Relaxed structures from a DFT study of these cases:
- a 2-atom Ag cluster on bare TaC(100)
- a single Ag adatom on bare TaC(100)
- a 3-atom Ag cluster on bare TaC(100)
- a 4-atom Ag cluster on bare TaC(100)
- a 5-atom Ag cluster on bare TaC(100)
- a 6-atom Ag cluster on bare TaC(100)

They can include metastable forms and reference structures, such as a clean host or a free molecule. Learned potentials proposed many of the starting structures, and made any amorphous part.

A slab (AgC52Ta52), relaxed in r2SCAN+rVV10 with the first 52 atoms held:
105
Lattice="11.3545 0 0 0 11.3545 0 0 0 25.2" pbc="T T F"
C 0 0 2
Ta 2.184 0.437 2
C 4.367 0.873 2
Ta 6.551 1.31 2
C 8.734 1.747 2
Ta 10.918 2.184 2
C 1.747 2.62 2
Ta 3.93 3.057 2
C 6.114 3.494 2
Ta 8.298 3.93 2
C 10.481 4.367 2
Ta 1.31 4.804 2
C 3.494 5.24 2
Ta 5.677 5.677 2
C 7.861 6.114 2
Ta 10.044 6.551 2
C 0.873 6.987 2
Ta 3.057 7.424 2
C 5.24 7.861 2
Ta 7.424 8.298 2
C 9.608 8.734 2
Ta 0.437 9.171 2
C 2.62 9.608 2
Ta 4.804 10.044 2
C 6.987 10.481 2
Ta 9.171 10.918 2
Ta 0 0 4.227
C 2.184 0.437 4.227
Ta 4.367 0.873 4.227
C 6.551 1.31 4.227
Ta 8.734 1.747 4.227
C 10.918 2.184 4.227
Ta 1.747 2.62 4.227
C 3.93 3.057 4.227
Ta 6.114 3.494 4.227
C 8.298 3.93 4.227
Ta 10.481 4.367 4.227
C 1.31 4.804 4.227
Ta 3.494 5.24 4.227
C 5.677 5.677 4.227
Ta 7.861 6.114 4.227
C 10.044 6.551 4.227
Ta 0.873 6.987 4.227
C 3.057 7.424 4.227
Ta 5.24 7.861 4.227
C 7.424 8.298 4.227
Ta 9.608 8.734 4.227
C 0.437 9.171 4.227
Ta 2.62 9.608 4.227
C 4.804 10.044 4.227
Ta 6.987 10.481 4.227
C 9.171 10.918 4.227
Ta 2.174 0.446 6.418
Ta 6.551 1.31 6.402
Ta 10.928 2.174 6.418
Ta 3.914 3.055 6.41
Ta 8.298 3.934 6.403
Ta 1.314 4.784 6.409
Ta 5.674 5.678 6.407
Ta 10.046 6.554 6.404
Ta 3.055 7.421 6.404
Ta 7.427 8.297 6.407
Ta 0.433 9.191 6.409
Ta 4.803 10.041 6.403
Ta 9.187 10.92 6.41
C 0.002 0.003 6.497
C 4.366 0.871 6.473
C 8.736 1.749 6.473
C 1.745 2.617 6.497
C 6.111 3.493 6.474
C 10.482 4.366 6.472
C 3.492 5.239 6.479
C 7.861 6.115 6.475
C 0.873 6.987 6.473
C 5.24 7.86 6.475
C 9.609 8.736 6.479
C 2.62 9.609 6.472
C 6.991 10.481 6.474
Ta 4.371 0.866 8.546
Ta 8.73 1.754 8.546
Ta 6.109 3.491 8.545
Ta 10.476 4.37 8.545
Ta 7.859 6.113 8.548
Ta 0.873 6.987 8.542
Ta 5.242 7.861 8.548
Ta 2.626 9.605 8.545
Ta 6.993 10.484 8.545
Ta 1.75 2.626 8.615
Ta 3.492 5.241 8.554
Ta 9.609 8.733 8.554
Ta 11.352 11.349 8.615
C 2.213 0.416 8.68
C 6.551 1.31 8.724
C 10.889 2.204 8.68
C 3.933 3.054 8.733
C 8.294 3.934 8.723
C 1.306 4.807 8.733
C 5.677 5.676 8.725
C 10.043 6.556 8.723
C 3.059 7.419 8.723
C 7.424 8.299 8.725
C 0.441 9.168 8.733
C 4.807 10.041 8.723
C 9.168 10.921 8.732
Ag 0.872 1.31 11.015

A slab (AgC52Ta52), relaxed in RPBE with the first 52 atoms held:
105
Lattice="11.3545 0 0 0 11.3545 0 0 0 25.2" pbc="T T F"
C 0 0 2
Ta 2.184 0.437 2
C 4.367 0.873 2
Ta 6.551 1.31 2
C 8.734 1.747 2
Ta 10.918 2.184 2
C 1.747 2.62 2
Ta 3.93 3.057 2
C 6.114 3.494 2
Ta 8.298 3.93 2
C 10.481 4.367 2
Ta 1.31 4.804 2
C 3.494 5.24 2
Ta 5.677 5.677 2
C 7.861 6.114 2
Ta 10.044 6.551 2
C 0.873 6.987 2
Ta 3.057 7.424 2
C 5.24 7.861 2
Ta 7.424 8.298 2
C 9.608 8.734 2
Ta 0.437 9.171 2
C 2.62 9.608 2
Ta 4.804 10.044 2
C 6.987 10.481 2
Ta 9.171 10.918 2
Ta 0 0 4.227
C 2.184 0.437 4.227
Ta 4.367 0.873 4.227
C 6.551 1.31 4.227
Ta 8.734 1.747 4.227
C 10.918 2.184 4.227
Ta 1.747 2.62 4.227
C 3.93 3.057 4.227
Ta 6.114 3.494 4.227
C 8.298 3.93 4.227
Ta 10.481 4.367 4.227
C 1.31 4.804 4.227
Ta 3.494 5.24 4.227
C 5.677 5.677 4.227
Ta 7.861 6.114 4.227
C 10.044 6.551 4.227
Ta 0.873 6.987 4.227
C 3.057 7.424 4.227
Ta 5.24 7.861 4.227
C 7.424 8.298 4.227
Ta 9.608 8.734 4.227
C 0.437 9.171 4.227
Ta 2.62 9.608 4.227
C 4.804 10.044 4.227
Ta 6.987 10.481 4.227
C 9.171 10.918 4.227
Ta 6.551 1.31 6.437
Ta 3.916 3.055 6.447
Ta 8.298 3.934 6.438
Ta 1.313 4.787 6.446
Ta 5.674 5.677 6.442
Ta 10.046 6.553 6.439
Ta 3.055 7.421 6.439
Ta 7.427 8.297 6.442
Ta 0.434 9.188 6.446
Ta 4.803 10.041 6.438
Ta 9.185 10.92 6.447
C 0.002 0.003 6.522
Ta 2.175 0.445 6.452
C 4.366 0.872 6.501
C 8.735 1.748 6.501
Ta 10.927 2.175 6.451
C 1.745 2.617 6.522
C 6.111 3.494 6.5
C 10.481 4.366 6.5
C 3.492 5.239 6.507
C 7.861 6.115 6.502
C 0.873 6.987 6.499
C 5.241 7.86 6.502
C 9.61 8.736 6.507
C 2.62 9.608 6.5
C 6.991 10.481 6.5
Ta 4.372 0.867 8.604
Ta 8.729 1.753 8.604
Ta 6.109 3.492 8.601
Ta 10.477 4.37 8.604
Ta 3.491 5.239 8.612
Ta 7.859 6.114 8.605
Ta 0.873 6.987 8.598
Ta 5.242 7.861 8.605
Ta 9.61 8.735 8.612
Ta 2.625 9.605 8.603
Ta 6.992 10.483 8.601
Ta 0.001 0.001 8.678
C 2.21 0.418 8.741
C 10.892 2.202 8.741
Ta 1.746 2.619 8.678
C 6.551 1.31 8.793
C 3.933 3.053 8.805
C 8.295 3.933 8.795
C 1.305 4.806 8.805
C 5.677 5.676 8.796
C 10.043 6.556 8.793
C 3.058 7.418 8.793
C 7.425 8.299 8.796
C 0.441 9.169 8.805
C 4.806 10.041 8.795
C 9.168 10.922 8.805
Ag 0.872 1.308 11.222

A slab (AgC52Ta52), relaxed in PBEsol with the first 52 atoms held:
105
Lattice="11.3545 0 0 0 11.3545 0 0 0 25.2" pbc="T T F"
C 0 0 2
Ta 2.184 0.437 2
C 4.367 0.873 2
Ta 6.551 1.31 2
C 8.734 1.747 2
Ta 10.918 2.184 2
C 1.747 2.62 2
Ta 3.93 3.057 2
C 6.114 3.494 2
Ta 8.298 3.93 2
C 10.481 4.367 2
Ta 1.31 4.804 2
C 3.494 5.24 2
Ta 5.677 5.677 2
C 7.861 6.114 2
Ta 10.044 6.551 2
C 0.873 6.987 2
Ta 3.057 7.424 2
C 5.24 7.861 2
Ta 7.424 8.298 2
C 9.608 8.734 2
Ta 0.437 9.171 2
C 2.62 9.608 2
Ta 4.804 10.044 2
C 6.987 10.481 2
Ta 9.171 10.918 2
Ta 0 0 4.227
C 2.184 0.437 4.227
Ta 4.367 0.873 4.227
C 6.551 1.31 4.227
Ta 8.734 1.747 4.227
C 10.918 2.184 4.227
Ta 1.747 2.62 4.227
C 3.93 3.057 4.227
Ta 6.114 3.494 4.227
C 8.298 3.93 4.227
Ta 10.481 4.367 4.227
C 1.31 4.804 4.227
Ta 3.494 5.24 4.227
C 5.677 5.677 4.227
Ta 7.861 6.114 4.227
C 10.044 6.551 4.227
Ta 0.873 6.987 4.227
C 3.057 7.424 4.227
Ta 5.24 7.861 4.227
C 7.424 8.298 4.227
Ta 9.608 8.734 4.227
C 0.437 9.171 4.227
Ta 2.62 9.608 4.227
C 4.804 10.044 4.227
Ta 6.987 10.481 4.227
C 9.171 10.918 4.227
Ta 2.174 0.446 6.409
Ta 6.551 1.31 6.393
Ta 10.927 2.174 6.409
Ta 3.915 3.055 6.4
Ta 8.298 3.934 6.393
Ta 1.314 4.785 6.4
Ta 5.674 5.678 6.398
Ta 10.046 6.553 6.395
Ta 3.056 7.422 6.395
Ta 7.427 8.297 6.398
Ta 0.433 9.19 6.4
Ta 4.803 10.041 6.393
Ta 9.186 10.92 6.4
C 0.002 0.003 6.477
C 4.366 0.871 6.457
C 8.736 1.749 6.457
C 1.745 2.617 6.477
C 6.11 3.493 6.458
C 10.482 4.365 6.456
C 3.492 5.239 6.462
C 7.861 6.114 6.459
C 0.873 6.987 6.457
C 5.24 7.86 6.459
C 9.609 8.735 6.462
C 2.62 9.61 6.456
C 6.991 10.482 6.458
Ta 4.372 0.867 8.523
Ta 8.729 1.753 8.523
Ta 6.109 3.491 8.522
Ta 10.476 4.37 8.523
Ta 3.492 5.242 8.531
Ta 7.859 6.113 8.525
Ta 0.873 6.987 8.52
Ta 5.242 7.862 8.525
Ta 9.609 8.733 8.531
Ta 2.626 9.605 8.523
Ta 6.993 10.483 8.522
Ta 1.75 2.627 8.587
Ta 11.351 11.348 8.587
C 2.212 0.416 8.663
C 6.551 1.31 8.699
C 10.889 2.204 8.663
C 3.934 3.054 8.707
C 8.294 3.934 8.698
C 1.306 4.807 8.708
C 5.677 5.676 8.7
C 10.043 6.556 8.699
C 3.059 7.419 8.699
C 7.424 8.299 8.7
C 0.44 9.168 8.708
C 4.807 10.041 8.698
C 9.167 10.921 8.707
Ag 0.871 1.311 10.956

A slab (Ag2C52Ta52), relaxed in r2SCAN+rVV10 with the first 52 atoms held:
106
Lattice="11.3545 0 0 0 11.3545 0 0 0 25.2" pbc="T T F"
C 0 0 2
Ta 2.184 0.437 2
C 4.367 0.873 2
Ta 6.551 1.31 2
C 8.734 1.747 2
Ta 10.918 2.184 2
C 1.747 2.62 2
Ta 3.93 3.057 2
C 6.114 3.494 2
Ta 8.298 3.93 2
C 10.481 4.367 2
Ta 1.31 4.804 2
C 3.494 5.24 2
Ta 5.677 5.677 2
C 7.861 6.114 2
Ta 10.044 6.551 2
C 0.873 6.987 2
Ta 3.057 7.424 2
C 5.24 7.861 2
Ta 7.424 8.298 2
C 9.608 8.734 2
Ta 0.437 9.171 2
C 2.62 9.608 2
Ta 4.804 10.044 2
C 6.987 10.481 2
Ta 9.171 10.918 2
Ta 0 0 4.227
C 2.184 0.437 4.227
Ta 4.367 0.873 4.227
C 6.551 1.31 4.227
Ta 8.734 1.747 4.227
C 10.918 2.184 4.227
Ta 1.747 2.62 4.227
C 3.93 3.057 4.227
Ta 6.114 3.494 4.227
C 8.298 3.93 4.227
Ta 10.481 4.367 4.227
C 1.31 4.804 4.227
Ta 3.494 5.24 4.227
C 5.677 5.677 4.227
Ta 7.861 6.114 4.227
C 10.044 6.551 4.227
Ta 0.873 6.987 4.227
C 3.057 7.424 4.227
Ta 5.24 7.861 4.227
C 7.424 8.298 4.227
Ta 9.608 8.734 4.227
C 0.437 9.171 4.227
Ta 2.62 9.608 4.227
C 4.804 10.044 4.227
Ta 6.987 10.481 4.227
C 9.171 10.918 4.227
Ta 2.184 0.437 6.406
Ta 6.551 1.306 6.402
Ta 10.917 2.179 6.401
Ta 3.931 3.057 6.405
Ta 8.298 3.939 6.401
Ta 1.307 4.802 6.402
Ta 5.68 5.678 6.403
Ta 10.04 6.573 6.425
Ta 3.05 7.423 6.401
Ta 7.443 8.3 6.419
Ta 0.412 9.167 6.414
Ta 4.815 10.046 6.4
Ta 9.172 10.895 6.424
C 4.369 0.873 6.477
C 8.735 1.744 6.483
C 1.745 2.62 6.475
C 6.116 3.493 6.475
C 10.479 4.37 6.485
C 3.492 5.241 6.474
C 7.86 6.115 6.491
C 0.873 6.987 6.474
C 5.242 7.862 6.477
C 9.606 8.734 6.46
C 2.618 9.607 6.473
C 6.99 10.482 6.491
C 0.001 11.353 6.474
Ta 0.011 0.008 8.549
Ta 4.361 0.875 8.55
Ta 1.748 2.625 8.548
Ta 6.113 3.487 8.547
Ta 3.502 5.241 8.545
Ta 0.886 6.983 8.55
Ta 5.235 7.862 8.549
Ta 2.622 9.606 8.543
Ta 8.734 1.752 8.555
Ta 10.48 4.362 8.557
Ta 7.84 6.101 8.572
Ta 9.623 8.736 8.601
Ta 6.965 10.486 8.573
C 2.186 0.436 8.727
C 6.547 1.317 8.723
C 10.921 2.185 8.726
C 3.93 3.057 8.724
C 8.296 3.926 8.729
C 1.313 4.8 8.722
C 5.673 5.678 8.733
C 10.06 6.529 8.747
C 3.055 7.423 8.724
C 7.396 8.293 8.673
C 0.451 9.172 8.71
C 4.802 10.044 8.731
C 9.179 10.945 8.746
Ag 9.383 7.312 10.989
Ag 8.86 9.972 10.986

A slab (Ag2C52Ta52), relaxed in r2SCAN+rVV10 with the first 52 atoms held:
106
Lattice="11.3545 0 0 0 11.3545 0 0 0 25.2" pbc="T T F"
C 0 0 2
Ta 2.184 0.437 2
C 4.367 0.873 2
Ta 6.551 1.31 2
C 8.734 1.747 2
Ta 10.918 2.184 2
C 1.747 2.62 2
Ta 3.93 3.057 2
C 6.114 3.494 2
Ta 8.298 3.93 2
C 10.481 4.367 2
Ta 1.31 4.804 2
C 3.494 5.24 2
Ta 5.677 5.677 2
C 7.861 6.114 2
Ta 10.044 6.551 2
C 0.873 6.987 2
Ta 3.057 7.424 2
C 5.24 7.861 2
Ta 7.424 8.298 2
C 9.608 8.734 2
Ta 0.437 9.171 2
C 2.62 9.608 2
Ta 4.804 10.044 2
C 6.987 10.481 2
Ta 9.171 10.918 2
Ta 0 0 4.227
C 2.184 0.437 4.227
Ta 4.367 0.873 4.227
C 6.551 1.31 4.227
Ta 8.734 1.747 4.227
C 10.918 2.184 4.227
Ta 1.747 2.62 4.227
C 3.93 3.057 4.227
Ta 6.114 3.494 4.227
C 8.298 3.93 4.227
Ta 10.481 4.367 4.227
C 1.31 4.804 4.227
Ta 3.494 5.24 4.227
C 5.677 5.677 4.227
Ta 7.861 6.114 4.227
C 10.044 6.551 4.227
Ta 0.873 6.987 4.227
C 3.057 7.424 4.227
Ta 5.24 7.861 4.227
C 7.424 8.298 4.227
Ta 9.608 8.734 4.227
C 0.437 9.171 4.227
Ta 2.62 9.608 4.227
C 4.804 10.044 4.227
Ta 6.987 10.481 4.227
C 9.171 10.918 4.227
Ta 2.161 0.434 6.425
Ta 6.557 1.309 6.4
Ta 10.92 2.162 6.415
Ta 3.931 3.052 6.401
Ta 8.299 3.929 6.406
Ta 1.31 4.795 6.402
Ta 5.678 5.678 6.404
Ta 10.043 6.562 6.401
Ta 3.055 7.428 6.402
Ta 7.428 8.299 6.401
Ta 0.435 9.188 6.418
Ta 4.794 10.045 6.4
Ta 9.194 10.919 6.425
C 4.364 0.871 6.485
C 8.736 1.747 6.473
C 1.747 2.62 6.475
C 6.114 3.492 6.475
C 10.482 4.365 6.473
C 3.494 5.239 6.474
C 7.861 6.115 6.476
C 0.872 6.988 6.475
C 5.241 7.863 6.475
C 9.607 8.736 6.489
C 2.619 9.608 6.488
C 6.99 10.482 6.484
C 0 11.353 6.46
Ta 8.726 1.757 8.55
Ta 6.109 3.495 8.547
Ta 10.482 4.37 8.544
Ta 3.494 5.249 8.545
Ta 7.859 6.107 8.549
Ta 0.873 6.981 8.547
Ta 5.247 7.86 8.547
Ta 11.35 0.016 8.599
Ta 4.373 0.873 8.557
Ta 1.75 2.633 8.551
Ta 9.604 8.712 8.571
Ta 2.634 9.589 8.57
Ta 6.982 10.48 8.555
C 6.549 1.313 8.726
C 10.916 2.197 8.709
C 3.935 3.06 8.721
C 8.298 3.934 8.727
C 1.311 4.803 8.725
C 5.677 5.677 8.723
C 10.045 6.55 8.732
C 3.056 7.42 8.733
C 7.418 8.294 8.723
C 0.441 9.143 8.671
C 4.808 10.042 8.729
C 2.206 0.452 8.751
C 9.144 10.926 8.75
Ag 10.122 10.607 10.986
Ag 1.427 11.141 10.984

A slab (Ag2C52Ta52), relaxed in r2SCAN+rVV10 with the first 52 atoms held:
106
Lattice="11.3545 0 0 0 11.3545 0 0 0 25.2" pbc="T T F"
C 0 0 2
Ta 2.184 0.437 2
C 4.367 0.873 2
Ta 6.551 1.31 2
C 8.734 1.747 2
Ta 10.918 2.184 2
C 1.747 2.62 2
Ta 3.93 3.057 2
C 6.114 3.494 2
Ta 8.298 3.93 2
C 10.481 4.367 2
Ta 1.31 4.804 2
C 3.494 5.24 2
Ta 5.677 5.677 2
C 7.861 6.114 2
Ta 10.044 6.551 2
C 0.873 6.987 2
Ta 3.057 7.424 2
C 5.24 7.861 2
Ta 7.424 8.298 2
C 9.608 8.734 2
Ta 0.437 9.171 2
C 2.62 9.608 2
Ta 4.804 10.044 2
C 6.987 10.481 2
Ta 9.171 10.918 2
Ta 0 0 4.227
C 2.184 0.437 4.227
Ta 4.367 0.873 4.227
C 6.551 1.31 4.227
Ta 8.734 1.747 4.227
C 10.918 2.184 4.227
Ta 1.747 2.62 4.227
C 3.93 3.057 4.227
Ta 6.114 3.494 4.227
C 8.298 3.93 4.227
Ta 10.481 4.367 4.227
C 1.31 4.804 4.227
Ta 3.494 5.24 4.227
C 5.677 5.677 4.227
Ta 7.861 6.114 4.227
C 10.044 6.551 4.227
Ta 0.873 6.987 4.227
C 3.057 7.424 4.227
Ta 5.24 7.861 4.227
C 7.424 8.298 4.227
Ta 9.608 8.734 4.227
C 0.437 9.171 4.227
Ta 2.62 9.608 4.227
C 4.804 10.044 4.227
Ta 6.987 10.481 4.227
C 9.171 10.918 4.227
Ta 2.184 0.435 6.405
Ta 6.553 1.314 6.41
Ta 10.914 2.186 6.411
Ta 3.932 3.057 6.405
Ta 8.299 3.93 6.421
Ta 1.308 4.804 6.406
Ta 5.682 5.676 6.41
Ta 10.042 6.546 6.411
Ta 3.057 7.425 6.405
Ta 7.424 8.296 6.406
Ta 0.438 9.171 6.405
Ta 4.803 10.044 6.406
Ta 9.171 10.92 6.406
C 0 0 6.475
C 4.367 0.873 6.475
C 8.734 1.745 6.482
C 1.746 2.619 6.474
C 6.112 3.494 6.482
C 10.483 4.367 6.481
C 3.494 5.241 6.475
C 7.861 6.116 6.482
C 0.873 6.988 6.475
C 5.24 7.861 6.475
C 9.609 8.734 6.474
C 2.62 9.607 6.475
C 6.986 10.481 6.474
Ta 0.004 0 8.55
Ta 4.367 0.869 8.55
Ta 1.751 2.617 8.548
Ta 3.49 5.244 8.548
Ta 0.874 6.992 8.55
Ta 5.236 7.861 8.55
Ta 9.611 8.738 8.548
Ta 2.62 9.608 8.55
Ta 6.984 10.477 8.548
Ta 8.739 1.718 8.563
Ta 6.086 3.489 8.562
Ta 10.51 4.372 8.564
Ta 7.856 6.142 8.563
C 2.182 0.436 8.725
C 6.547 1.306 8.722
C 10.922 2.179 8.72
C 3.929 3.057 8.729
C 8.294 3.93 8.658
C 1.312 4.804 8.729
C 5.673 5.681 8.721
C 10.048 6.555 8.72
C 3.058 7.425 8.725
C 7.424 8.299 8.729
C 0.437 9.169 8.725
C 4.803 10.046 8.725
C 9.171 10.916 8.729
Ag 8.353 3.943 10.812
Ag 8.534 3.978 13.346

A slab (Ag2C52Ta52), relaxed in RPBE with the first 52 atoms held:
106
Lattice="11.3545 0 0 0 11.3545 0 0 0 25.2" pbc="T T F"
C 0 0 2
Ta 2.184 0.437 2
C 4.367 0.873 2
Ta 6.551 1.31 2
C 8.734 1.747 2
Ta 10.918 2.184 2
C 1.747 2.62 2
Ta 3.93 3.057 2
C 6.114 3.494 2
Ta 8.298 3.93 2
C 10.481 4.367 2
Ta 1.31 4.804 2
C 3.494 5.24 2
Ta 5.677 5.677 2
C 7.861 6.114 2
Ta 10.044 6.551 2
C 0.873 6.987 2
Ta 3.057 7.424 2
C 5.24 7.861 2
Ta 7.424 8.298 2
C 9.608 8.734 2
Ta 0.437 9.171 2
C 2.62 9.608 2
Ta 4.804 10.044 2
C 6.987 10.481 2
Ta 9.171 10.918 2
Ta 0 0 4.227
C 2.184 0.437 4.227
Ta 4.367 0.873 4.227
C 6.551 1.31 4.227
Ta 8.734 1.747 4.227
C 10.918 2.184 4.227
Ta 1.747 2.62 4.227
C 3.93 3.057 4.227
Ta 6.114 3.494 4.227
C 8.298 3.93 4.227
Ta 10.481 4.367 4.227
C 1.31 4.804 4.227
Ta 3.494 5.24 4.227
C 5.677 5.677 4.227
Ta 7.861 6.114 4.227
C 10.044 6.551 4.227
Ta 0.873 6.987 4.227
C 3.057 7.424 4.227
Ta 5.24 7.861 4.227
C 7.424 8.298 4.227
Ta 9.608 8.734 4.227
C 0.437 9.171 4.227
Ta 2.62 9.608 4.227
C 4.804 10.044 4.227
Ta 6.987 10.481 4.227
C 9.171 10.918 4.227
Ta 6.557 1.309 6.434
Ta 3.93 3.053 6.435
Ta 8.299 3.929 6.44
Ta 1.31 4.798 6.437
Ta 5.678 5.678 6.439
Ta 10.043 6.561 6.436
Ta 3.054 7.429 6.438
Ta 7.428 8.299 6.434
Ta 4.795 10.044 6.433
Ta 2.164 0.433 6.458
C 4.365 0.872 6.509
C 8.736 1.747 6.499
Ta 10.921 2.162 6.453
C 1.747 2.619 6.5
C 6.114 3.492 6.503
C 10.482 4.365 6.5
C 3.493 5.239 6.501
C 7.861 6.115 6.505
C 0.872 6.988 6.502
C 5.241 7.862 6.502
C 9.607 8.736 6.52
Ta 0.436 9.186 6.455
C 2.619 9.608 6.52
C 6.99 10.482 6.507
Ta 9.191 10.918 6.458
C 0.001 11.352 6.503
Ta 4.372 0.874 8.61
Ta 8.73 1.753 8.605
Ta 1.749 2.627 8.605
Ta 6.111 3.495 8.604
Ta 10.482 4.371 8.598
Ta 3.493 5.247 8.601
Ta 7.859 6.109 8.606
Ta 0.874 6.98 8.602
Ta 5.245 7.86 8.603
Ta 9.6 8.718 8.636
Ta 2.634 9.596 8.635
Ta 6.982 10.481 8.607
Ta 0 0.003 8.685
C 0.441 9.144 8.736
C 2.203 0.453 8.807
C 6.55 1.313 8.795
C 10.917 2.194 8.783
C 3.934 3.06 8.791
C 8.298 3.933 8.796
C 1.311 4.801 8.794
C 5.677 5.677 8.794
C 10.045 6.548 8.803
C 3.056 7.419 8.804
C 7.417 8.294 8.792
C 4.808 10.044 8.797
C 9.146 10.927 8.806
Ag 10.111 10.501 11.196
Ag 1.464 11.034 11.202

A slab (Ag2C52Ta52), relaxed in PBEsol with the first 52 atoms held:
106
Lattice="11.3545 0 0 0 11.3545 0 0 0 25.2" pbc="T T F"
C 0 0 2
Ta 2.184 0.437 2
C 4.367 0.873 2
Ta 6.551 1.31 2
C 8.734 1.747 2
Ta 10.918 2.184 2
C 1.747 2.62 2
Ta 3.93 3.057 2
C 6.114 3.494 2
Ta 8.298 3.93 2
C 10.481 4.367 2
Ta 1.31 4.804 2
C 3.494 5.24 2
Ta 5.677 5.677 2
C 7.861 6.114 2
Ta 10.044 6.551 2
C 0.873 6.987 2
Ta 3.057 7.424 2
C 5.24 7.861 2
Ta 7.424 8.298 2
C 9.608 8.734 2
Ta 0.437 9.171 2
C 2.62 9.608 2
Ta 4.804 10.044 2
C 6.987 10.481 2
Ta 9.171 10.918 2
Ta 0 0 4.227
C 2.184 0.437 4.227
Ta 4.367 0.873 4.227
C 6.551 1.31 4.227
Ta 8.734 1.747 4.227
C 10.918 2.184 4.227
Ta 1.747 2.62 4.227
C 3.93 3.057 4.227
Ta 6.114 3.494 4.227
C 8.298 3.93 4.227
Ta 10.481 4.367 4.227
C 1.31 4.804 4.227
Ta 3.494 5.24 4.227
C 5.677 5.677 4.227
Ta 7.861 6.114 4.227
C 10.044 6.551 4.227
Ta 0.873 6.987 4.227
C 3.057 7.424 4.227
Ta 5.24 7.861 4.227
C 7.424 8.298 4.227
Ta 9.608 8.734 4.227
C 0.437 9.171 4.227
Ta 2.62 9.608 4.227
C 4.804 10.044 4.227
Ta 6.987 10.481 4.227
C 9.171 10.918 4.227
Ta 2.163 0.433 6.415
Ta 6.556 1.309 6.392
Ta 10.921 2.162 6.404
Ta 3.931 3.052 6.392
Ta 8.298 3.929 6.396
Ta 1.311 4.798 6.393
Ta 5.678 5.678 6.395
Ta 10.043 6.561 6.392
Ta 3.055 7.429 6.393
Ta 7.429 8.298 6.392
Ta 0.435 9.187 6.408
Ta 4.795 10.044 6.392
Ta 9.192 10.919 6.414
C 0 11.353 6.443
C 4.364 0.871 6.467
C 8.735 1.747 6.457
C 1.747 2.62 6.458
C 6.114 3.492 6.459
C 10.482 4.365 6.456
C 3.494 5.239 6.458
C 7.861 6.115 6.46
C 0.872 6.989 6.458
C 5.241 7.862 6.458
C 9.608 8.736 6.474
C 2.619 9.608 6.473
C 6.991 10.482 6.466
Ta 4.373 0.873 8.534
Ta 8.726 1.757 8.527
Ta 1.75 2.633 8.528
Ta 6.109 3.495 8.524
Ta 10.482 4.37 8.52
Ta 3.494 5.249 8.522
Ta 7.858 6.107 8.526
Ta 0.874 6.981 8.525
Ta 5.247 7.86 8.523
Ta 6.982 10.48 8.531
Ta 11.35 0.018 8.57
Ta 9.604 8.711 8.552
C 0.441 9.141 8.649
Ta 2.634 9.589 8.551
C 2.206 0.454 8.729
C 6.549 1.314 8.701
C 10.916 2.199 8.684
C 3.934 3.061 8.696
C 8.298 3.934 8.702
C 1.311 4.803 8.7
C 5.677 5.677 8.698
C 10.045 6.549 8.706
C 3.057 7.419 8.708
C 7.417 8.293 8.698
C 4.809 10.042 8.703
C 9.143 10.928 8.727
Ag 10.128 10.573 10.915
Ag 1.437 11.114 10.913

A slab (Ag2C52Ta52), relaxed in RPBE with the first 52 atoms held:
106
Lattice="11.3545 0 0 0 11.3545 0 0 0 25.2" pbc="T T F"
C 0 0 2
Ta 2.184 0.437 2
C 4.367 0.873 2
Ta 6.551 1.31 2
C 8.734 1.747 2
Ta 10.918 2.184 2
C 1.747 2.62 2
Ta 3.93 3.057 2
C 6.114 3.494 2
Ta 8.298 3.93 2
C 10.481 4.367 2
Ta 1.31 4.804 2
C 3.494 5.24 2
Ta 5.677 5.677 2
C 7.861 6.114 2
Ta 10.044 6.551 2
C 0.873 6.987 2
Ta 3.057 7.424 2
C 5.24 7.861 2
Ta 7.424 8.298 2
C 9.608 8.734 2
Ta 0.437 9.171 2
C 2.62 9.608 2
Ta 4.804 10.044 2
C 6.987 10.481 2
Ta 9.171 10.918 2
Ta 0 0 4.227
C 2.184 0.437 4.227
Ta 4.367 0.873 4.227
C 6.551 1.31 4.227
Ta 8.734 1.747 4.227
C 10.918 2.184 4.227
Ta 1.747 2.62 4.227
C 3.93 3.057 4.227
Ta 6.114 3.494 4.227
C 8.298 3.93 4.227
Ta 10.481 4.367 4.227
C 1.31 4.804 4.227
Ta 3.494 5.24 4.227
C 5.677 5.677 4.227
Ta 7.861 6.114 4.227
C 10.044 6.551 4.227
Ta 0.873 6.987 4.227
C 3.057 7.424 4.227
Ta 5.24 7.861 4.227
C 7.424 8.298 4.227
Ta 9.608 8.734 4.227
C 0.437 9.171 4.227
Ta 2.62 9.608 4.227
C 4.804 10.044 4.227
Ta 6.987 10.481 4.227
C 9.171 10.918 4.227
Ta 2.184 0.435 6.44
Ta 6.552 1.313 6.444
Ta 10.914 2.186 6.445
Ta 3.932 3.057 6.44
Ta 1.308 4.804 6.441
Ta 5.681 5.676 6.445
Ta 10.043 6.546 6.445
Ta 3.057 7.425 6.439
Ta 7.424 8.296 6.44
Ta 0.438 9.171 6.439
Ta 4.803 10.044 6.44
Ta 9.171 10.92 6.44
C 0 0 6.501
C 4.367 0.873 6.502
C 8.734 1.746 6.509
C 1.747 2.619 6.501
C 6.113 3.494 6.509
Ta 8.299 3.93 6.46
C 10.482 4.367 6.509
C 3.494 5.241 6.501
C 7.861 6.115 6.509
C 0.873 6.988 6.501
C 5.24 7.861 6.502
C 9.609 8.734 6.501
C 2.62 9.607 6.502
C 6.986 10.481 6.501
Ta 0.004 -0.001 8.605
Ta 4.367 0.869 8.606
Ta 8.738 1.721 8.621
Ta 1.751 2.617 8.604
Ta 6.089 3.49 8.619
Ta 10.507 4.371 8.623
Ta 3.49 5.244 8.604
Ta 7.857 6.139 8.621
Ta 0.874 6.992 8.605
Ta 5.236 7.862 8.606
Ta 9.611 8.738 8.604
Ta 2.62 9.608 8.606
Ta 6.984 10.477 8.604
C 2.182 0.436 8.795
C 6.546 1.305 8.788
C 10.923 2.178 8.786
C 3.929 3.057 8.8
C 8.294 3.93 8.753
C 1.312 4.804 8.8
C 5.672 5.682 8.788
C 10.049 6.556 8.787
C 3.059 7.425 8.795
C 7.424 8.299 8.8
C 0.437 9.169 8.795
C 4.803 10.046 8.795
C 9.171 10.916 8.8
Ag 8.361 3.945 10.986
Ag 8.498 3.971 13.606
